Relaxed surfaces of SrCo2Al9 (P6/mmm)

Miller indices refer to the conventional cell with roughly a = 7.8 Å, c = 3.9 Å. A slab's termination, or an adsorbate's site, needn't be the most stable one. Unless it was free, the lattice is the bulk crystal's, which may come from another functional.

A (10-10) slab (18 Al, 4 Co and 2 Sr atoms), relaxed in r2SCAN with the first 10 atoms held:
24
Lattice="3.8994 0 0 0 7.8506 0 0 0 27.5342" pbc="T T F"
Al 1.95 2.535 11.572
Al 1.95 5.316 11.572
Sr 0 0 13.035
Al 0 3.925 13.035
Al 1.95 2.535 14.499
Al 1.95 5.316 14.499
Co 0 3.925 15.302
Al 1.95 0 15.962
Al 0 1.963 16.435
Al 0 5.888 16.435
Al 1.95 1.316 7.848
Al 1.95 6.534 7.848
Co 0 0 8.502
Al 1.95 3.925 9.116
Al 0 1.99 9.599
Al 0 5.861 9.599
Al 1.95 0 10.215
Co 0 3.925 10.787
Al 1.95 3.925 16.858
Co 0 0 17.568
Al 1.95 1.364 18.401
Al 1.95 6.487 18.401
Sr 0 3.925 19.492
Al 0 0 19.93

A (10-10) slab (36 Al, 8 Co and 4 Sr atoms), relaxed in r2SCAN:
48
Lattice="3.8994 0 0 0 15.7012 0 0 0 28.9977" pbc="T T F"
Al 0 3.38 7.588
Sr 0 0.046 8.16
Al 1.95 13.12 9.208
Al 1.95 2.537 9.267
Al 1.95 5.26 9.275
Al 1.95 10.469 9.278
Co 0 3.944 9.897
Co 0 11.811 9.909
Al 1.95 7.863 10.525
Al 1.95 0.042 10.737
Al 0 9.801 11.001
Al 0 5.936 11.05
Al 0 13.732 11.117
Al 0 2.053 11.198
Al 1.95 3.97 11.634
Al 1.95 11.806 11.61
Co 0 0.02 12.235
Co 0 7.88 12.226
Al 1.95 6.506 12.996
Al 1.95 9.26 12.975
Al 1.95 1.432 13.078
Al 1.95 14.305 13.056
Sr 0 4.042 14.499
Al 0 7.891 14.499
Sr 0 11.744 14.499
Al 0 15.698 14.499
Al 1.95 1.432 15.919
Al 1.95 14.305 15.941
Al 1.95 6.506 16.001
Al 1.95 9.26 16.023
Co 0 0.02 16.763
Co 0 7.88 16.771
Al 1.95 3.97 17.364
Al 1.95 11.806 17.388
Al 0 2.053 17.799
Al 0 5.936 17.948
Al 0 13.732 17.881
Al 0 9.801 17.996
Al 1.95 0.042 18.26
Al 1.95 7.863 18.472
Co 0 3.944 19.101
Co 0 11.811 19.089
Al 1.95 2.537 19.731
Al 1.95 5.26 19.722
Al 1.95 10.469 19.72
Al 1.95 13.12 19.79
Sr 0 0.046 20.837
Al 0 3.38 21.41

A (20-21) slab (36 Al, 8 Co and 4 Sr atoms), relaxed in r2SCAN with the first 20 atoms held:
48
Lattice="7.8506 0 0 3.9253 10.3463 0 0 0 24.9373" pbc="T T F"
Al 6.46 7.915 11.009
Al 9.241 7.915 11.009
Sr 0 0 11.187
Al 3.925 0 11.187
Al 1.963 5.173 11.187
Al 5.888 5.173 11.187
Al 2.535 2.431 11.366
Al 5.316 2.431 11.366
Co 3.925 4.429 12.042
Al 3.925 6.953 12.113
Al 7.851 6.332 12.825
Co 7.851 8.857 12.896
Al 2.535 0.508 13.572
Al 5.316 0.508 13.572
Al 3.925 2.939 13.75
Sr 7.851 2.939 13.75
Al 5.888 8.112 13.75
Al 9.813 8.112 13.75
Al 2.535 5.371 13.928
Al 5.316 5.371 13.928
Al 7.851 0.615 7.876
Co 7.851 2.983 7.945
Al 2.089 2.245 8.385
Al 5.761 2.245 8.385
Al 6.517 4.893 8.471
Al 9.184 4.893 8.471
Al 7.851 7.538 8.582
Sr 3.925 7.351 8.727
Al 6.456 9.892 8.797
Al 9.245 9.892 8.797
Co 3.925 1.476 9.485
Al 3.925 4.002 9.522
Al 7.851 3.34 10.286
Co 7.851 5.97 10.338
Co 3.925 7.315 14.6
Al 3.925 9.945 14.651
Al 7.851 9.283 15.415
Co 3.925 1.463 15.452
Al 2.531 3.393 16.14
Al 5.32 3.393 16.14
Sr 7.851 5.934 16.21
Al 3.925 5.747 16.355
Al 5.259 8.393 16.466
Al 10.442 8.393 16.466
Al 2.089 0.694 16.553
Al 5.761 0.694 16.553
Co 3.925 10.302 16.992
Al 7.851 2.324 17.061

A (11-20) slab (27 Al, 6 Co and 3 Sr atoms), relaxed in r2SCAN:
36
Lattice="3.8994 0 0 0 13.5977 0 0 0 27.1759" pbc="T T F"
Al 0 3.897 7.881
Al 1.95 1.473 8.384
Al 1.95 12.116 8.418
Co 0 2.268 9.592
Co 0 11.283 9.626
Al 0 13.564 9.574
Al 1.95 3.861 9.748
Al 1.95 9.79 9.694
Sr 0 6.766 9.874
Al 1.95 1.399 11.067
Al 1.95 12.121 11.103
Al 0 3.297 11.637
Al 0 10.194 11.621
Al 1.95 5.259 12.219
Al 1.95 8.238 12.212
Al 1.95 2.861 13.588
Co 0 4.476 13.588
Al 0 6.748 13.588
Co 0 9.019 13.588
Al 1.95 10.648 13.588
Sr 0 13.546 13.588
Al 1.95 5.259 14.957
Al 1.95 8.238 14.964
Al 0 3.297 15.539
Al 0 10.194 15.555
Al 1.95 1.399 16.109
Al 1.95 12.121 16.073
Sr 0 6.766 17.302
Al 1.95 3.861 17.428
Al 1.95 9.79 17.482
Co 0 11.283 17.55
Co 0 2.268 17.584
Al 0 13.564 17.602
Al 1.95 1.473 18.791
Al 1.95 12.116 18.758
Al 0 3.897 19.295

A (10-11) slab (72 Al, 16 Co and 8 Sr atoms), relaxed in r2SCAN:
96
Lattice="7.8506 0 0 0 15.6754 0 0 0 28.9302" pbc="T T F"
Al 3.925 0.265 7.814
Sr 0 0.121 7.925
Al 0 3.667 8.29
Al 3.925 11.55 8.333
Al 2.506 2.408 8.754
Al 5.344 2.408 8.754
Co 3.925 13.875 8.864
Co 0 5.933 8.98
Al 1.503 10.243 8.964
Al 6.347 10.243 8.964
Al 2.094 5.083 9.21
Al 5.757 5.083 9.21
Al 1.864 12.937 9.189
Al 5.987 12.937 9.189
Co 0 11.812 9.947
Co 3.925 3.959 10.004
Al 1.386 7.642 9.995
Al 6.464 7.642 9.995
Al 2.542 15.452 10.147
Al 5.309 15.452 10.147
Al 3.925 6.299 10.825
Al 0 14.143 10.845
Al 3.925 1.995 11.127
Al 0 9.825 11.149
Sr 3.925 9.587 11.197
Al 3.925 13.286 11.25
Sr 0 1.896 11.271
Al 0 5.463 11.281
Al 2.521 4.218 12.042
Al 5.33 4.218 12.042
Al 1.418 12.037 11.992
Al 6.433 12.037 11.992
Co 3.925 0.021 12.248
Co 0 7.826 12.208
Al 1.983 6.857 12.705
Al 5.868 6.857 12.705
Al 1.992 14.644 12.77
Al 5.858 14.644 12.77
Co 0 13.695 13.307
Co 3.925 5.861 13.353
Al 2.538 1.658 13.534
Al 5.313 1.658 13.534
Al 1.393 9.478 13.526
Al 6.458 9.478 13.526
Al 0 0.362 14.234
Al 3.925 8.212 14.271
Al 0 11.706 14.434
Sr 0 3.904 14.48
Al 3.925 3.891 14.496
Sr 3.925 11.694 14.45
Al 0 7.386 14.659
Al 3.925 15.236 14.696
Al 2.532 6.119 15.405
Al 5.318 6.119 15.405
Al 1.388 13.94 15.396
Al 6.463 13.94 15.396
Co 3.925 1.903 15.623
Co 0 9.737 15.577
Al 1.933 0.953 16.16
Al 5.918 0.953 16.16
Al 1.943 8.741 16.225
Al 5.908 8.741 16.225
Co 3.925 7.772 16.722
Co 0 15.576 16.682
Al 2.508 3.561 16.939
Al 5.343 3.561 16.939
Al 1.405 11.38 16.889
Al 6.446 11.38 16.889
Al 3.925 10.135 17.649
Al 0 2.312 17.68
Sr 0 6.01 17.733
Sr 3.925 13.702 17.659
Al 3.925 5.773 17.781
Al 0 13.603 17.803
Al 3.925 1.455 18.085
Al 0 9.299 18.105
Al 1.383 0.146 18.783
Al 6.467 0.146 18.783
Al 2.539 7.956 18.935
Al 5.312 7.956 18.935
Co 0 11.639 18.926
Co 3.925 3.785 18.983
Al 2.062 2.661 19.741
Al 5.789 2.661 19.741
Al 1.832 10.514 19.72
Al 6.019 10.514 19.72
Co 3.925 9.665 19.95
Al 2.422 5.354 19.966
Al 5.429 5.354 19.966
Co 0 1.722 20.067
Al 1.419 13.19 20.176
Al 6.432 13.19 20.176
Al 0 4.048 20.598
Al 3.925 11.931 20.64
Sr 3.925 15.477 21.005
Al 0 15.333 21.116

A (30-31) slab (54 Al, 12 Co and 6 Sr atoms), relaxed in r2SCAN with the first 28 atoms held:
72
Lattice="7.8506 0 0 3.9253 13.5304 0 0 0 27.1563" pbc="T T F"
Co 3.925 2.233 11.619
Al 3.925 6.743 11.619
Sr 7.851 6.743 11.619
Co 3.925 11.253 11.619
Al 2.535 4.322 11.904
Al 5.316 4.322 11.904
Al 7.851 13.271 12.027
Al 1.963 1.663 12.598
Al 5.888 1.663 12.598
Al 7.851 3.586 13.17
Al 5.316 12.535 13.293
Al 10.385 12.535 13.293
Co 7.851 1.094 13.578
Co 3.925 5.604 13.578
Al 3.925 10.114 13.578
Sr 7.851 10.114 13.578
Al 2.535 7.693 13.864
Al 5.316 7.693 13.864
Al 3.925 3.111 13.987
Al 1.963 5.035 14.558
Al 5.888 5.035 14.558
Al 7.851 6.958 15.129
Al 1.391 2.376 15.252
Al 6.46 2.376 15.252
Co 7.851 4.465 15.538
Co 3.925 8.975 15.538
Al 3.925 13.486 15.538
Sr 7.851 13.486 15.538
Al 3.925 0.06 7.695
Co 7.851 9.006 7.871
Al 6.525 10.981 8.043
Al 9.176 10.981 8.043
Sr 3.925 13.26 7.969
Al 7.851 6.657 8.245
Al 5.762 8.355 8.424
Al 9.939 8.355 8.424
Al 3.925 10.288 9.226
Al 2.534 5.803 9.368
Al 5.317 5.803 9.368
Al 3.925 3.426 9.553
Co 3.925 7.836 9.66
Co 7.851 12.386 9.702
Sr 7.851 3.386 9.775
Al 2.554 0.956 9.93
Al 5.296 0.956 9.93
Al 7.851 9.81 10.113
Al 5.904 11.773 10.654
Al 9.797 11.773 10.654
Al 7.851 0.202 11.231
Al 5.319 9.135 11.295
Al 10.382 9.135 11.295
Al 5.318 11.069 15.874
Al 10.384 11.069 15.874
Al 3.925 6.495 15.993
Al 5.878 8.423 16.551
Al 9.823 8.423 16.551
Al 7.851 10.442 17.029
Al 6.509 5.825 17.203
Al 9.192 5.825 17.203
Sr 3.925 3.351 17.412
Al 7.851 3.203 17.549
Co 7.851 7.833 17.502
Co 3.925 12.375 17.485
Al 1.401 0.848 17.798
Al 6.449 0.848 17.798
Al 3.925 9.836 17.953
Al 5.744 11.793 18.729
Al 9.957 11.793 18.729
Al 7.851 13.494 18.876
Al 6.519 9.196 19.041
Al 9.182 9.196 19.041
Co 7.851 11.164 19.324

A (11-21) slab (36 Al, 8 Co and 4 Sr atoms), relaxed in r2SCAN with the first 18 atoms held:
48
Lattice="8.7657 0 0 -1.7809 8.5829 0 0 0 25.4857" pbc="T T F"
Al 3.138 1.537 11.446
Al 0.867 3.384 11.446
Sr 0 0 11.85
Co 5.25 2.861 11.85
Al 3.492 4.291 11.85
Co 1.735 5.722 11.85
Al 6.117 5.199 12.253
Al 3.847 7.046 12.253
Al 5.25 1.066 13.233
Al 7.363 2.913 13.233
Al -0.023 5.357 13.233
Al 1.357 7.801 13.233
Al 4.872 3.668 14.213
Al 2.602 5.516 14.213
Sr 1.735 2.132 14.616
Co 6.985 4.992 14.616
Al 5.227 6.423 14.616
Co 3.469 7.853 14.616
Al 5.45 1.005 7.761
Al 6.779 3.51 7.803
Al -0.123 5.541 7.761
Al 2.059 7.351 7.803
Al 7.993 1.279 8.682
Al -0.372 8.086 8.682
Al 1.807 2.221 8.921
Sr 5.233 6.43 9.033
Co 3.542 0.738 9.117
Co 0.003 3.618 9.117
Al 4.402 3.032 9.395
Al 2.074 4.927 9.395
Al 5.63 0.773 10.489
Al 7.04 3.185 10.509
Al -0.387 5.67 10.489
Al 1.689 7.541 10.509
Al 7.387 0.61 15.024
Al -0.903 7.357 15.024
Al 4.838 1.327 16.088
Al 6.86 3.231 16.084
Al 0.317 5.006 16.088
Al 1.77 7.374 16.084
Al 6.643 5.859 16.991
Al 4.387 7.695 16.991
Co 6.987 1.323 17.263
Sr 3.494 4.294 17.267
Co -0.124 7.11 17.263
Al 2.476 0.74 17.59
Al 0.222 2.574 17.59
Al 6.896 8.474 17.785

A (21-30) slab (36 Al, 8 Co and 4 Sr atoms), relaxed in r2SCAN with the first 21 atoms held:
48
Lattice="3.8994 0 0 0 20.7708 0 0 0 27.3209" pbc="T T F"
Al 0 4.451 11.555
Sr 0 14.836 11.555
Al 1.95 6.46 11.751
Al 1.95 20.338 11.912
Al 1.95 11.962 12.108
Co 0 10.385 12.411
Al 0 8.16 12.839
Al 0 18.545 12.839
Co 0 5.935 13.268
Al 1.95 4.358 13.571
Al 1.95 16.752 13.767
Al 1.95 9.86 13.928
Sr 0 1.484 14.124
Al 0 11.869 14.124
Al 1.95 13.878 14.32
Al 1.95 6.986 14.481
Al 1.95 19.38 14.677
Co 0 17.804 14.981
Al 0 5.193 15.409
Al 0 15.578 15.409
Co 0 13.353 15.837
Al 0 4.267 7.768
Al 1.95 1.946 8.753
Al 0 17.394 9.214
Sr 0 7.424 9.281
Al 1.95 19.869 9.287
Al 1.95 4.573 9.602
Co 0 3.007 9.763
Al 0 11.221 10.207
Al 0 0.76 10.273
Co 0 19.26 10.633
Al 1.95 17.723 11.041
Al 1.95 9.392 11.174
Al 1.95 2.45 11.396
Al 1.95 11.845 16.11
Al 1.95 3.393 16.293
Sr 0 8.847 16.377
Al 1.95 17.251 16.542
Al 0 19.247 16.733
Al 1.95 0.586 16.807
Al 1.95 14.406 16.917
Al 1.95 5.974 17.235
Co 0 4.51 17.58
Al 0 2.274 18.064
Co 0 0.019 18.41
Al 1.95 19.328 18.591
Al 1.95 3.931 18.925
Al 1.95 1.031 19.466

A (21-31) slab (45 Al, 10 Co and 5 Sr atoms), relaxed in r2SCAN with the first 24 atoms held:
60
Lattice="8.7657 0 0 -0.0462 11.0658 0 0 0 26.0242" pbc="T T F"
Sr 0 0 11.276
Al -0.023 5.533 11.276
Al 7.363 3.167 11.887
Co 3.469 8.296 11.991
Al 5.582 9.679 12.051
Al 2.602 5.931 12.185
Al 5.25 1.378 12.349
Al 5.227 6.911 12.349
Al 7.852 7.89 12.513
Al 4.872 4.143 12.647
Co 6.985 5.526 12.707
Al 3.091 10.655 12.811
Sr 1.735 2.755 13.422
Al 1.712 8.288 13.422
Al 0.332 5.922 14.033
Co 5.204 11.051 14.137
Al 7.363 1.368 14.196
Al 4.337 8.687 14.331
Al 6.985 4.133 14.495
Al 6.962 9.666 14.495
Al 0.821 10.645 14.658
Al 6.607 6.898 14.793
Co 8.719 8.281 14.852
Al 4.872 2.344 14.957
Al 1.82 1.367 7.68
Co 0.076 2.803 7.851
Al 2.045 4.094 7.878
Al 8.051 0.57 8.074
Al 1.388 7.185 8.141
Al 4.272 2.333 8.293
Al 1.427 9.789 8.328
Co 3.515 0.09 8.497
Al 8.385 5.069 8.501
Al 6.93 2.83 9.01
Sr 6.953 8.301 9.167
Al 5.646 0.396 9.649
Co 1.738 5.602 9.811
Al 3.794 6.863 9.936
Al 0.847 3.123 10.08
Al 3.532 9.608 10.113
Al 3.465 4.143 10.204
Al 6.089 5.142 10.336
Al 3.112 1.342 10.511
Co 5.251 2.779 10.559
Al 1.352 7.932 10.722
Al 3.448 0.032 15.489
Sr 3.421 5.521 15.53
Al 2.058 8.752 16.237
Co 6.962 2.779 16.284
Al 0.301 4.106 16.339
Al 6.136 0.497 16.555
Al 8.712 6.809 16.711
Al 2.496 2.393 16.825
Al 8.72 1.418 16.866
Al 8.443 9.745 16.94
Co 1.762 0.01 16.959
Al 6.612 5.074 17.08
Sr 5.359 8.469 17.465
Al 5.046 2.902 17.625
Al 3.744 0.466 18.122
